Relaxed surfaces of Au3AlReSi (P4/nmm)

Miller indices refer to the conventional cell with roughly a = 3.1 Å, c = 37.8 Å. A slab's termination, or an adsorbate's site, needn't be the most stable one. Unless it was free, the lattice is the bulk crystal's, which may come from another functional.

A (001) slab (8 Al, 24 Au, 8 Re and 8 Si atoms), relaxed in RPBE with the first 23 atoms held:
48
Lattice="3.1733 0 0 0 6.3465 0 0 0 53.1344" pbc="T T F"
Au 2.38 5.553 6.334
Au 0.793 0.942 7.845
Au 0.793 3.818 7.845
Au 2.38 2.38 9.727
Au 2.38 5.553 9.727
Au 0.793 0.793 11.58
Au 0.793 3.967 11.58
Au 2.38 2.38 13.436
Au 2.38 5.553 13.436
Au 0.793 0.793 15.29
Au 0.793 3.967 15.29
Au 2.38 2.38 17.142
Au 2.38 5.553 17.142
Au 0.793 0.793 19.007
Au 0.793 3.967 19.007
Au 2.38 2.38 20.971
Au 2.38 5.553 20.971
Al 0.793 0.793 22.455
Al 0.793 3.967 22.455
Re 2.38 2.38 24.023
Re 2.38 5.553 24.023
Si 0.793 0.793 25.179
Si 0.793 3.967 25.179
Si 2.38 2.38 26.57
Si 2.38 5.553 26.57
Re 0.793 0.793 27.737
Re 0.793 3.967 27.737
Al 2.38 2.38 29.283
Al 2.38 5.553 29.282
Au 0.793 0.793 30.779
Au 0.793 3.967 30.779
Au 2.38 2.38 32.846
Au 2.38 5.553 32.846
Al 0.793 0.793 34.334
Al 0.793 3.967 34.334
Re 2.38 2.38 35.89
Re 2.38 5.553 35.891
Si 0.793 0.792 37.048
Si 0.793 3.967 37.048
Si 2.38 2.38 38.437
Si 2.38 5.553 38.442
Re 0.793 0.796 39.6
Re 0.793 3.963 39.6
Al 2.38 2.38 41.157
Al 2.38 5.553 41.162
Au 0.793 0.721 42.661
Au 0.793 4.039 42.661
Au 2.38 2.38 44.375

A (001) slab with CO2H added as an adsorbate (16 Al, 48 Au, 1 C, 1 H, 2 O, 16 Re and 16 Si atoms), relaxed in RPBE with the first 46 atoms held:
100
Lattice="6.3465 0 0 0 6.3465 0 0 0 53.1344" pbc="T T F"
Au 2.38 5.553 6.334
Au 5.553 5.553 6.334
Au 0.793 0.942 7.845
Au 3.967 0.942 7.845
Au 0.793 3.818 7.845
Au 3.967 3.818 7.845
Au 2.38 2.38 9.727
Au 5.553 2.38 9.727
Au 2.38 5.553 9.727
Au 5.553 5.553 9.727
Au 0.793 0.793 11.58
Au 3.967 0.793 11.58
Au 0.793 3.967 11.58
Au 3.967 3.967 11.58
Au 2.38 2.38 13.436
Au 5.553 2.38 13.436
Au 2.38 5.553 13.436
Au 5.553 5.553 13.436
Au 0.793 0.793 15.29
Au 3.967 0.793 15.29
Au 0.793 3.967 15.29
Au 3.967 3.967 15.29
Au 2.38 2.38 17.142
Au 5.553 2.38 17.142
Au 2.38 5.553 17.142
Au 5.553 5.553 17.142
Au 0.793 0.793 19.007
Au 3.967 0.793 19.007
Au 0.793 3.967 19.007
Au 3.967 3.967 19.007
Au 2.38 2.38 20.971
Au 5.553 2.38 20.971
Au 2.38 5.553 20.971
Au 5.553 5.553 20.971
Al 0.793 0.793 22.455
Al 3.967 0.793 22.455
Al 0.793 3.967 22.455
Al 3.967 3.967 22.455
Re 2.38 2.38 24.023
Re 5.553 2.38 24.023
Re 2.38 5.553 24.023
Re 5.553 5.553 24.023
Si 0.793 0.793 25.179
Si 3.967 0.793 25.179
Si 0.793 3.967 25.179
Si 3.967 3.967 25.179
Si 2.38 2.38 26.574
Si 5.553 2.38 26.574
Si 2.38 5.553 26.574
Si 5.553 5.553 26.574
Re 0.793 0.793 27.732
Re 3.966 0.793 27.732
Re 0.793 3.967 27.732
Re 3.966 3.967 27.732
Al 2.38 2.38 29.294
Al 5.553 2.38 29.294
Al 2.38 5.553 29.293
Al 5.553 5.553 29.294
Au 0.793 0.793 30.774
Au 3.966 0.792 30.774
Au 0.793 3.966 30.774
Au 3.966 3.967 30.773
Au 2.379 2.379 32.818
Au 5.552 2.379 32.817
Au 2.379 5.552 32.819
Au 5.552 5.552 32.818
Al 0.792 0.791 34.298
Al 3.965 0.792 34.298
Al 0.792 3.966 34.298
Al 3.965 3.965 34.298
Re 2.378 2.378 35.859
Re 5.552 2.378 35.859
Re 2.379 5.552 35.861
Re 5.552 5.552 35.859
Si 0.792 0.79 37.019
Si 3.965 0.792 37.018
Si 0.792 3.967 37.018
Si 3.965 3.965 37.018
Si 2.376 2.378 38.408
Si 5.554 2.378 38.407
Si 2.381 5.552 38.416
Si 5.549 5.551 38.414
Re 0.789 0.79 39.565
Re 3.967 0.796 39.565
Re 0.79 3.967 39.564
Re 3.967 3.961 39.563
Al 2.366 2.378 41.136
Al 5.561 2.381 41.146
Al 2.399 5.548 41.158
Al 5.53 5.545 41.165
Au 0.806 0.742 42.64
Au 3.932 0.796 42.637
Au 3.925 3.947 42.641
Au 0.812 4.009 42.644
Au 5.515 2.376 44.402
Au 2.494 2.386 44.668
C 1.507 2.301 46.515
O 0.272 2.293 46.602
H 3.147 2.266 47.478
O 2.194 2.253 47.685

A (001) slab with CO2H added as an adsorbate (16 Al, 48 Au, 1 C, 1 H, 2 O, 16 Re and 16 Si atoms), relaxed in RPBE with the first 50 atoms held:
100
Lattice="6.3465 0 0 0 6.3465 0 0 0 53.1344" pbc="T T F"
Au 2.38 2.38 6.243
Au 5.553 2.38 6.243
Au 0.793 0.723 7.962
Au 3.967 0.723 7.962
Au 0.793 4.037 7.962
Au 3.967 4.037 7.962
Al 2.38 2.38 9.467
Al 5.553 2.38 9.467
Al 2.38 5.553 9.461
Al 5.553 5.553 9.461
Re 0.793 0.793 11.027
Re 3.967 0.793 11.027
Re 0.793 3.967 11.027
Re 3.967 3.967 11.027
Si 2.38 2.38 12.182
Si 5.553 2.38 12.182
Si 2.38 5.553 12.182
Si 5.553 5.553 12.182
Si 0.793 0.793 13.573
Si 3.967 0.793 13.573
Si 0.793 3.967 13.573
Si 3.967 3.967 13.573
Re 2.38 2.38 14.74
Re 5.553 2.38 14.74
Re 2.38 5.553 14.74
Re 5.553 5.553 14.74
Al 0.793 0.793 16.285
Al 3.967 0.793 16.285
Al 0.793 3.967 16.285
Al 3.967 3.967 16.285
Au 2.38 2.38 17.783
Au 5.553 2.38 17.783
Au 2.38 5.553 17.783
Au 5.553 5.553 17.783
Au 0.793 0.793 19.854
Au 3.967 0.793 19.854
Au 0.793 3.967 19.854
Au 3.967 3.967 19.854
Al 2.38 2.38 21.353
Al 5.553 2.38 21.353
Al 2.38 5.553 21.353
Al 5.553 5.553 21.353
Re 0.793 0.793 22.898
Re 3.967 0.793 22.898
Re 0.793 3.967 22.898
Re 3.967 3.967 22.898
Si 2.38 2.38 24.064
Si 5.553 2.38 24.064
Si 2.38 5.553 24.064
Si 5.553 5.553 24.064
Si 0.794 0.793 25.453
Si 3.967 0.793 25.453
Si 0.794 3.965 25.453
Si 3.967 3.965 25.453
Re 2.381 2.379 26.612
Re 5.554 2.379 26.614
Re 2.38 5.552 26.613
Re 5.554 5.552 26.615
Al 0.796 0.792 28.177
Al 3.966 0.791 28.176
Al 0.796 3.962 28.177
Al 3.967 3.964 28.176
Au 2.384 2.376 29.668
Au 5.554 2.375 29.662
Au 2.382 5.549 29.664
Au 5.554 5.549 29.669
Au 0.794 0.779 31.633
Au 3.976 0.785 31.641
Au 0.793 3.961 31.633
Au 3.977 3.955 31.641
Au 2.377 2.366 33.494
Au 5.57 2.364 33.517
Au 2.387 5.538 33.507
Au 5.562 5.539 33.535
Au 0.827 0.788 35.384
Au 3.951 0.792 35.367
Au 0.825 3.935 35.383
Au 3.953 3.931 35.367
Au 5.546 2.358 37.208
Au 2.395 5.53 37.239
Au 5.559 5.532 37.175
Au 2.411 2.359 37.292
Au 4.026 0.722 39.104
Au 0.758 0.765 39.067
Au 0.757 3.945 39.067
Au 4.027 3.988 39.105
Au 2.397 2.353 40.843
Au 2.331 5.526 40.895
Au 5.563 2.351 40.973
Au 5.618 5.527 41.048
Au 3.876 0.849 42.743
Au 3.878 3.853 42.741
Au 0.896 0.896 42.817
Au 0.894 3.807 42.815
Au 5.489 5.525 44.262
Au 2.553 5.522 44.662
O 0.291 5.5 46.534
C 1.52 5.502 46.465
H 3.168 5.493 47.419
O 2.215 5.488 47.631

A (001) slab with CO2H added as an adsorbate (16 Al, 48 Au, 1 C, 1 H, 2 O, 16 Re and 16 Si atoms), relaxed in RPBE with the first 46 atoms held:
100
Lattice="6.3465 0 0 0 6.3465 0 0 0 53.1344" pbc="T T F"
Au 2.38 5.553 6.334
Au 5.553 5.553 6.334
Au 0.793 0.942 7.845
Au 3.967 0.942 7.845
Au 0.793 3.818 7.845
Au 3.967 3.818 7.845
Au 2.38 2.38 9.727
Au 5.553 2.38 9.727
Au 2.38 5.553 9.727
Au 5.553 5.553 9.727
Au 0.793 0.793 11.58
Au 3.967 0.793 11.58
Au 0.793 3.967 11.58
Au 3.967 3.967 11.58
Au 2.38 2.38 13.436
Au 5.553 2.38 13.436
Au 2.38 5.553 13.436
Au 5.553 5.553 13.436
Au 0.793 0.793 15.29
Au 3.967 0.793 15.29
Au 0.793 3.967 15.29
Au 3.967 3.967 15.29
Au 2.38 2.38 17.142
Au 5.553 2.38 17.142
Au 2.38 5.553 17.142
Au 5.553 5.553 17.142
Au 0.793 0.793 19.007
Au 3.967 0.793 19.007
Au 0.793 3.967 19.007
Au 3.967 3.967 19.007
Au 2.38 2.38 20.971
Au 5.553 2.38 20.971
Au 2.38 5.553 20.971
Au 5.553 5.553 20.971
Al 0.793 0.793 22.455
Al 3.967 0.793 22.455
Al 0.793 3.967 22.455
Al 3.967 3.967 22.455
Re 2.38 2.38 24.023
Re 5.553 2.38 24.023
Re 2.38 5.553 24.023
Re 5.553 5.553 24.023
Si 0.793 0.793 25.179
Si 3.967 0.793 25.179
Si 0.793 3.967 25.179
Si 3.967 3.967 25.179
Si 2.38 2.38 26.574
Si 5.553 2.38 26.574
Si 2.38 5.553 26.574
Si 5.553 5.553 26.574
Re 0.793 0.794 27.731
Re 3.967 0.793 27.731
Re 0.793 3.967 27.731
Re 3.967 3.967 27.731
Al 2.38 2.38 29.293
Al 5.553 2.38 29.293
Al 2.379 5.554 29.293
Al 5.554 5.554 29.293
Au 0.793 0.794 30.773
Au 3.967 0.793 30.773
Au 0.793 3.967 30.773
Au 3.967 3.968 30.773
Au 2.379 2.381 32.817
Au 5.554 2.381 32.817
Au 2.38 5.554 32.818
Au 5.553 5.554 32.818
Al 0.793 0.794 34.301
Al 3.967 0.795 34.301
Al 0.793 3.968 34.301
Al 3.967 3.967 34.301
Re 2.38 2.381 35.858
Re 5.553 2.381 35.858
Re 2.381 5.554 35.86
Re 5.553 5.554 35.86
Si 0.793 0.793 37.021
Si 3.967 0.794 37.021
Si 0.793 3.97 37.021
Si 3.967 3.968 37.021
Si 2.376 2.381 38.409
Si 5.557 2.381 38.409
Si 2.384 5.554 38.417
Si 5.549 5.554 38.417
Re 0.793 0.794 39.562
Re 3.967 0.803 39.567
Re 0.793 3.969 39.562
Re 3.967 3.96 39.567
Al 2.358 2.381 41.151
Al 5.575 2.381 41.151
Al 2.41 5.554 41.158
Al 5.523 5.554 41.158
Au 0.793 0.722 42.633
Au 3.967 0.816 42.631
Au 3.967 3.946 42.631
Au 0.793 4.04 42.633
Au 2.365 2.381 44.44
Au 5.568 2.381 44.44
O 1.946 2.374 46.644
O 5.987 2.374 46.644
C 0.793 2.372 47.174
H 0.793 2.369 48.286

A (001) slab with CO2H added as an adsorbate (16 Al, 48 Au, 1 C, 1 H, 2 O, 16 Re and 16 Si atoms), relaxed in RPBE with the first 46 atoms held:
100
Lattice="6.3465 0 0 0 6.3465 0 0 0 53.1344" pbc="T T F"
Au 2.38 5.553 6.334
Au 5.553 5.553 6.334
Au 0.793 0.942 7.845
Au 3.967 0.942 7.845
Au 0.793 3.818 7.845
Au 3.967 3.818 7.845
Au 2.38 2.38 9.727
Au 5.553 2.38 9.727
Au 2.38 5.553 9.727
Au 5.553 5.553 9.727
Au 0.793 0.793 11.58
Au 3.967 0.793 11.58
Au 0.793 3.967 11.58
Au 3.967 3.967 11.58
Au 2.38 2.38 13.436
Au 5.553 2.38 13.436
Au 2.38 5.553 13.436
Au 5.553 5.553 13.436
Au 0.793 0.793 15.29
Au 3.967 0.793 15.29
Au 0.793 3.967 15.29
Au 3.967 3.967 15.29
Au 2.38 2.38 17.142
Au 5.553 2.38 17.142
Au 2.38 5.553 17.142
Au 5.553 5.553 17.142
Au 0.793 0.793 19.007
Au 3.967 0.793 19.007
Au 0.793 3.967 19.007
Au 3.967 3.967 19.007
Au 2.38 2.38 20.971
Au 5.553 2.38 20.971
Au 2.38 5.553 20.971
Au 5.553 5.553 20.971
Al 0.793 0.793 22.455
Al 3.967 0.793 22.455
Al 0.793 3.967 22.455
Al 3.967 3.967 22.455
Re 2.38 2.38 24.023
Re 5.553 2.38 24.023
Re 2.38 5.553 24.023
Re 5.553 5.553 24.023
Si 0.793 0.793 25.179
Si 3.967 0.793 25.179
Si 0.793 3.967 25.179
Si 3.967 3.967 25.179
Si 2.38 2.38 26.573
Si 5.553 2.38 26.573
Si 2.38 5.553 26.574
Si 5.553 5.553 26.574
Re 0.793 0.793 27.731
Re 3.967 0.793 27.731
Re 0.793 3.966 27.731
Re 3.967 3.967 27.731
Al 2.38 2.38 29.292
Al 5.553 2.38 29.292
Al 2.38 5.553 29.292
Al 5.553 5.553 29.292
Au 0.793 0.792 30.771
Au 3.967 0.792 30.771
Au 0.793 3.966 30.771
Au 3.967 3.967 30.771
Au 2.38 2.379 32.812
Au 5.553 2.379 32.812
Au 2.38 5.552 32.813
Au 5.553 5.552 32.813
Al 0.793 0.791 34.29
Al 3.967 0.792 34.289
Al 0.793 3.965 34.289
Al 3.967 3.964 34.29
Re 2.379 2.378 35.853
Re 5.554 2.378 35.853
Re 2.38 5.549 35.855
Re 5.554 5.549 35.855
Si 0.793 0.788 37.009
Si 3.967 0.789 37.009
Si 0.793 3.966 37.013
Si 3.967 3.965 37.01
Si 2.375 2.375 38.398
Si 5.558 2.375 38.398
Si 2.38 5.552 38.408
Si 5.553 5.552 38.408
Re 0.793 0.793 39.551
Re 3.967 0.797 39.559
Re 0.793 3.961 39.581
Re 3.967 3.955 39.556
Al 2.375 2.376 41.127
Al 5.558 2.376 41.127
Al 2.408 5.56 41.142
Al 5.525 5.56 41.142
Au 0.793 0.79 42.548
Au 3.967 0.744 42.625
Au 3.967 3.96 42.611
Au 0.793 4.065 42.67
Au 2.403 2.267 44.374
Au 5.53 2.267 44.374
O 0.793 5.139 45.063
C 0.793 4.413 46.09
O 0.793 3.13 46.157
H 0.793 4.936 47.075
